Relaxed structures: P21 Te2O5(001) on P-3m1 Mg3Sb2(10-11)

3 cells of Te2O5(001) on 2 of Mg3Sb2(10-11), with [010] along [1-210]; the film is strained by +2.0% and −2.6% in the plane and −0.4% along its normal. The learned potential PET-MAD placed the film on the substrate, for up to three pairs of terminations. DFT then relaxed up to 6 Å on each side of the interface, with the rest of the substrate held and the rest of the film rigid, and the same atoms of each slab alone.

The interface (42 Mg, 90 O, 28 Sb and 36 Te atoms), relaxed in r2SCAN+rVV10:
196
Lattice="4.5591 0 0 0 16.4286 0 0 0 61.44" pbc="T T F"
Mg 4.556 1.534 6.938
Mg 2.276 9.749 6.938
Sb 2.276 3.074 7.307
Sb 4.556 11.288 7.307
Sb 2.277 7.112 7.949
Sb 4.556 15.327 7.949
Mg 4.558 5.121 7.992
Mg 2.279 13.335 7.992
Mg 2.276 0.375 8.787
Mg 4.555 8.589 8.787
Mg 2.282 3.335 10.139
Mg 0.002 11.549 10.139
Sb 4.558 4.881 10.865
Sb 2.278 13.095 10.865
Mg 2.284 6.996 11.072
Mg 0.004 15.21 11.072
Sb 2.28 0.794 11.57
Sb 0 9.008 11.57
Mg 0 2.308 12.241
Mg 2.28 10.523 12.241
Mg 0 5.255 13.628
Mg 2.28 13.469 13.628
Sb 2.28 6.769 14.299
Sb 0 14.983 14.299
Mg 2.28 0.623 14.666
Mg 0 8.838 14.666
Sb 0 2.692 15.033
Sb 2.28 10.906 15.033
Mg 2.28 4.206 15.703
Mg 0 12.42 15.703
Mg 2.28 7.153 17.09
Mg 0 15.367 17.09
Sb 2.28 0.453 17.761
Sb 0 8.667 17.761
Mg 0 2.521 18.128
Mg 2.28 10.735 18.128
Sb 2.28 4.589 18.495
Sb 0 12.804 18.495
Mg 0 6.104 19.166
Mg 2.28 14.318 19.166
Mg 2.28 0.836 20.552
Mg 0 9.05 20.552
Sb 0 2.35 21.223
Sb 2.28 10.565 21.223
Mg 2.28 4.419 21.59
Mg 0 12.633 21.59
Sb 0 6.487 21.957
Sb 2.28 14.701 21.957
Mg 2.28 8.002 22.628
Mg 0 16.216 22.628
Mg 0 2.734 24.015
Mg 2.28 10.948 24.015
Sb 2.25 4.297 24.725
Sb 0.024 12.426 24.664
Mg 2.341 14.454 25.127
Sb 4.517 0.207 25.333
Sb 2.326 8.395 25.43
Mg 4.491 6.331 25.516
Mg 2.229 1.721 26.08
Mg 0.065 9.852 26.295
Mg 0.249 12.917 27.438
Mg 2.005 4.687 27.615
Sb 2.474 14.445 28.055
Mg 4.441 0.045 28.218
Sb 4.293 6.044 28.497
Sb 1.887 1.966 28.856
Sb 0.52 10.463 29.064
Mg 2.988 8.487 29.374
Mg 2.809 12.108 29.679
Mg 4.124 3.461 29.802
O 2.849 8.106 31.267
O 2.85 13.114 31.332
O 3.714 3.082 31.684
Te 2.101 2.464 32.342
Te 1.532 7.669 32.461
Te 1.471 13.004 32.538
O 2.616 0.982 33.466
O 2.541 6.402 33.498
O 1.975 9.118 33.64
O 2.426 11.762 33.638
O 1.997 14.515 33.603
O 2.135 3.761 33.745
O 0.076 2.332 34.517
O 4.551 7.797 34.54
O 0.024 16.014 34.535
O 0.021 5.079 34.572
O 4.539 10.537 34.582
O 4.536 13.249 34.56
Te 3.45 0.961 35.232
Te 3.388 6.403 35.256
Te 3.375 11.867 35.305
Te 1.114 3.708 35.406
Te 1.089 9.18 35.403
Te 1.105 14.664 35.385
O 2.288 7.795 36.047
O 2.31 16.022 35.984
O 2.336 2.335 36.055
O 2.278 5.077 36.083
O 2.278 10.51 36.101
O 2.29 13.267 36.079
O 4.381 1.016 36.914
O 4.357 6.499 36.912
O 4.368 11.952 36.937
O 0.26 3.699 37.085
O 0.233 9.173 37.078
O 0.249 14.652 37.07
Te 3.972 2.291 38.305
Te 3.972 7.767 38.305
Te 3.972 13.243 38.305
O 1.057 1.95 39.111
O 1.057 7.426 39.111
O 1.057 12.902 39.111
O 3.34 0.48 39.251
O 3.34 5.956 39.251
O 3.34 11.433 39.251
Te 1.698 0.14 40.057
Te 1.698 5.616 40.057
Te 1.698 11.092 40.057
O 2.592 4.213 41.251
O 2.592 9.689 41.251
O 2.592 15.165 41.251
O 2.103 1.489 41.391
O 2.103 6.965 41.391
O 2.103 12.442 41.391
O 0.088 0.152 42.215
O 0.079 2.904 42.245
O 0.088 5.628 42.215
O 0.079 8.381 42.245
O 0.088 11.104 42.215
O 0.079 13.857 42.245
Te 3.452 4.25 42.907
Te 3.452 9.726 42.907
Te 3.452 15.202 42.907
Te 1.174 1.542 43.052
Te 1.174 7.018 43.052
Te 1.174 12.494 43.052
O 2.355 2.889 43.713
O 2.355 8.366 43.713
O 2.355 13.842 43.713
O 2.363 0.158 43.752
O 2.363 5.635 43.752
O 2.363 11.111 43.752
O 4.379 4.308 44.569
O 4.379 9.784 44.569
O 4.379 15.261 44.569
O 0.314 1.579 44.71
O 0.314 7.056 44.71
O 0.314 12.532 44.71
Te 3.972 0.181 45.901
Te 3.972 5.658 45.901
Te 3.972 11.134 45.901
O 1.057 5.317 46.707
O 1.057 10.793 46.707
O 1.057 16.269 46.707
O 3.34 3.847 46.847
O 3.34 9.323 46.847
O 3.34 14.8 46.847
Te 1.698 3.507 47.653
Te 1.698 8.983 47.653
Te 1.698 14.459 47.653
O 2.592 2.104 48.848
O 2.592 7.58 48.848
O 2.592 13.056 48.848
O 2.125 4.806 49.026
O 2.125 10.282 49.026
O 2.125 15.758 49.026
O 0.055 3.508 49.839
O 0.055 8.985 49.839
O 0.055 14.461 49.839
O 0.063 0.772 49.853
O 0.063 6.248 49.853
O 0.063 11.724 49.853
Te 3.423 2.121 50.544
Te 3.423 7.597 50.544
Te 3.423 13.073 50.544
Te 1.157 4.885 50.679
Te 1.157 10.361 50.679
Te 1.157 15.837 50.679
O 2.339 0.744 51.368
O 2.322 3.493 51.406
O 2.339 6.22 51.368
O 2.322 8.969 51.406
O 2.339 11.697 51.368
O 2.322 14.446 51.406
O 4.382 2.129 52.217
O 4.382 7.605 52.217
O 4.382 13.081 52.217
O 0.266 4.926 52.358
O 0.266 10.402 52.358
O 0.266 15.879 52.358
Te 4.2 3.513 53.587
Te 4.2 8.989 53.587
Te 4.2 14.466 53.587
O 1.151 3.104 54.467
O 1.151 8.58 54.467
O 1.151 14.056 54.467

The strained slab of P21 Te2O5(001) alone (90 O and 36 Te atoms), relaxed in r2SCAN+rVV10:
126
Lattice="4.5591 0 0 0 16.4286 0 0 0 36" pbc="T T F"
O 3.531 2.751 6.614
O 3.531 8.227 6.614
O 3.531 13.703 6.613
Te 1.984 2.308 7.388
Te 1.985 7.784 7.388
Te 1.985 13.26 7.387
O 2.528 0.905 8.645
O 2.527 6.381 8.645
O 2.529 11.857 8.644
O 2.06 3.686 8.753
O 2.06 9.162 8.754
O 2.061 14.638 8.753
O 0.033 2.302 9.592
O 0.019 5.048 9.63
O 0.033 7.778 9.593
O 0.019 10.523 9.63
O 0.033 13.255 9.592
O 0.019 16 9.63
Te 3.424 0.924 10.311
Te 3.424 6.4 10.311
Te 3.425 11.876 10.311
Te 1.125 3.686 10.427
Te 1.125 9.163 10.427
Te 1.125 14.639 10.427
O 2.329 2.311 11.128
O 2.299 5.056 11.11
O 2.328 7.787 11.128
O 2.301 10.531 11.11
O 2.329 13.263 11.128
O 2.3 16.008 11.109
O 4.373 0.997 11.964
O 4.373 6.473 11.964
O 4.373 11.949 11.964
O 0.288 3.692 12.108
O 0.288 9.168 12.108
O 0.288 14.644 12.107
Te 3.986 2.296 13.331
Te 3.986 7.772 13.331
Te 3.986 13.248 13.331
O 1.071 1.955 14.137
O 1.071 7.431 14.137
O 1.071 12.907 14.137
O 3.354 0.485 14.277
O 3.354 5.962 14.277
O 3.354 11.438 14.277
Te 1.712 0.145 15.083
Te 1.712 5.621 15.083
Te 1.712 11.098 15.083
O 2.606 4.218 16.277
O 2.606 9.694 16.277
O 2.606 15.171 16.277
O 2.117 1.494 16.417
O 2.117 6.971 16.417
O 2.117 12.447 16.417
O 0.102 0.157 17.241
O 0.102 5.633 17.241
O 0.102 11.109 17.241
O 0.093 2.91 17.272
O 0.093 8.386 17.272
O 0.093 13.862 17.272
Te 3.467 4.255 17.934
Te 3.467 9.731 17.934
Te 3.467 15.207 17.934
Te 1.188 1.547 18.079
Te 1.188 7.023 18.079
Te 1.188 12.499 18.079
O 2.369 2.895 18.739
O 2.369 8.371 18.739
O 2.369 13.847 18.739
O 2.377 0.164 18.779
O 2.377 5.64 18.779
O 2.377 11.116 18.779
O 4.393 4.314 19.595
O 4.393 9.79 19.595
O 4.393 15.266 19.595
O 0.328 1.585 19.736
O 0.328 7.061 19.736
O 0.328 12.537 19.736
Te 3.986 0.187 20.928
Te 3.986 5.663 20.928
Te 3.986 11.139 20.928
O 1.071 5.322 21.734
O 1.071 10.798 21.734
O 1.071 16.274 21.734
O 3.354 3.852 21.874
O 3.354 9.329 21.874
O 3.354 14.805 21.874
Te 1.712 3.512 22.68
Te 1.712 8.988 22.68
Te 1.712 14.465 22.68
O 2.606 2.109 23.874
O 2.606 7.585 23.874
O 2.606 13.061 23.874
O 2.14 4.811 24.052
O 2.14 10.287 24.052
O 2.14 15.763 24.052
O 0.078 0.777 24.879
O 0.07 3.513 24.865
O 0.078 6.253 24.879
O 0.07 8.99 24.865
O 0.078 11.73 24.879
O 0.07 14.466 24.865
Te 3.437 2.126 25.57
Te 3.437 7.603 25.57
Te 3.437 13.079 25.57
Te 1.172 4.89 25.705
Te 1.172 10.366 25.705
Te 1.172 15.842 25.705
O 2.353 0.749 26.395
O 2.336 3.498 26.433
O 2.353 6.225 26.395
O 2.336 8.975 26.433
O 2.353 11.702 26.395
O 2.336 14.451 26.433
O 4.396 2.134 27.244
O 4.396 7.611 27.244
O 4.396 13.087 27.244
O 0.28 4.931 27.384
O 0.28 10.407 27.384
O 0.28 15.884 27.384
Te 4.215 3.519 28.614
Te 4.215 8.995 28.614
Te 4.215 14.471 28.614
O 1.165 3.109 29.494
O 1.165 8.585 29.494
O 1.165 14.062 29.494
